Relaxed surfaces of SbCu2Rh3 (P-62m)

Miller indices refer to the conventional cell with roughly a = 4.7 Å, c = 4.3 Å. A slab's termination, or an adsorbate's site, needn't be the most stable one. Unless it was free, the lattice is the bulk crystal's, which may come from another functional.

A (11-21) slab (8 Cu, 12 Rh and 4 Sb atoms), relaxed in RPBE with the first 12 atoms held:
24
Lattice="6.5112 0 0 1.0182 6.4312 0 0 0 21.0919" pbc="T T F"
Sb 0.006 0.005 5.851
Cu 4.613 2.173 5.95
Cu 2.868 4.216 5.95
Rh 2.664 0.311 6.353
Rh 0.724 2.582 6.353
Rh 5.499 4.696 6.365
Cu 4.68 0.29 8.044
Sb 2.849 2.434 8.044
Cu 1.018 4.577 8.044
Rh 0.803 0.686 8.424
Rh 5.517 2.824 8.385
Rh 3.652 5.007 8.385
Cu 2.816 0.577 10.154
Cu 1.01 2.691 10.154
Sb 5.688 4.859 10.163
Rh 5.5 1.023 10.531
Rh 1.871 5.273 10.531
Rh 3.65 3.118 10.563
Cu 5.579 3.018 12.393
Cu 3.853 5.039 12.393
Sb 0.967 0.826 12.49
Rh 3.607 1.179 12.484
Rh 1.729 3.379 12.484
Rh 6.451 5.51 12.549

A (11-21) slab with CO added as an adsorbate (1 C, 8 Cu, 1 O, 12 Rh and 4 Sb atoms), relaxed in RPBE with the first 12 atoms held:
26
Lattice="6.5112 0 0 1.0182 6.4312 0 0 0 21.0919" pbc="T T F"
Sb 0.006 0.005 5.851
Cu 4.613 2.173 5.95
Cu 2.868 4.216 5.95
Rh 2.664 0.311 6.353
Rh 0.724 2.582 6.353
Rh 5.499 4.696 6.365
Cu 4.68 0.29 8.044
Sb 2.849 2.434 8.044
Cu 1.018 4.577 8.044
Rh 0.803 0.686 8.424
Rh 5.517 2.824 8.385
Rh 3.652 5.007 8.385
Cu 1.031 2.697 10.13
Cu 2.837 0.584 10.158
Sb 5.706 4.869 10.166
Rh 5.502 1.026 10.501
Rh 1.872 5.278 10.541
Rh 3.671 3.143 10.555
Cu 5.599 2.995 12.364
Cu 3.843 5.033 12.369
Sb 0.932 0.822 12.454
Rh 1.726 3.335 12.47
Rh 3.58 1.185 12.572
Rh 6.466 5.477 12.645
C 4.29 0.014 14.013
O 5.258 6.418 15.198

A (11-21) slab with CO added as an adsorbate (1 C, 8 Cu, 1 O, 12 Rh and 4 Sb atoms), relaxed in RPBE with the first 12 atoms held:
26
Lattice="6.5112 0 0 1.0182 6.4312 0 0 0 21.0919" pbc="T T F"
Sb 0.006 0.005 5.851
Cu 4.613 2.173 5.95
Cu 2.868 4.216 5.95
Rh 2.664 0.311 6.353
Rh 0.724 2.582 6.353
Rh 5.499 4.696 6.365
Cu 4.68 0.29 8.044
Sb 2.849 2.434 8.044
Cu 1.018 4.577 8.044
Rh 0.803 0.686 8.424
Rh 5.517 2.824 8.385
Rh 3.652 5.007 8.385
Cu 2.812 0.576 10.161
Cu 1.007 2.69 10.163
Sb 5.691 4.861 10.151
Rh 5.495 0.997 10.541
Rh 1.847 5.27 10.539
Rh 3.644 3.112 10.561
Cu 5.657 3.043 12.294
Cu 3.89 5.111 12.295
Sb 0.981 0.838 12.487
Rh 3.608 1.242 12.487
Rh 1.794 3.367 12.489
Rh 6.5 5.547 12.742
C 6.156 5.24 14.536
O 5.959 5.063 15.668
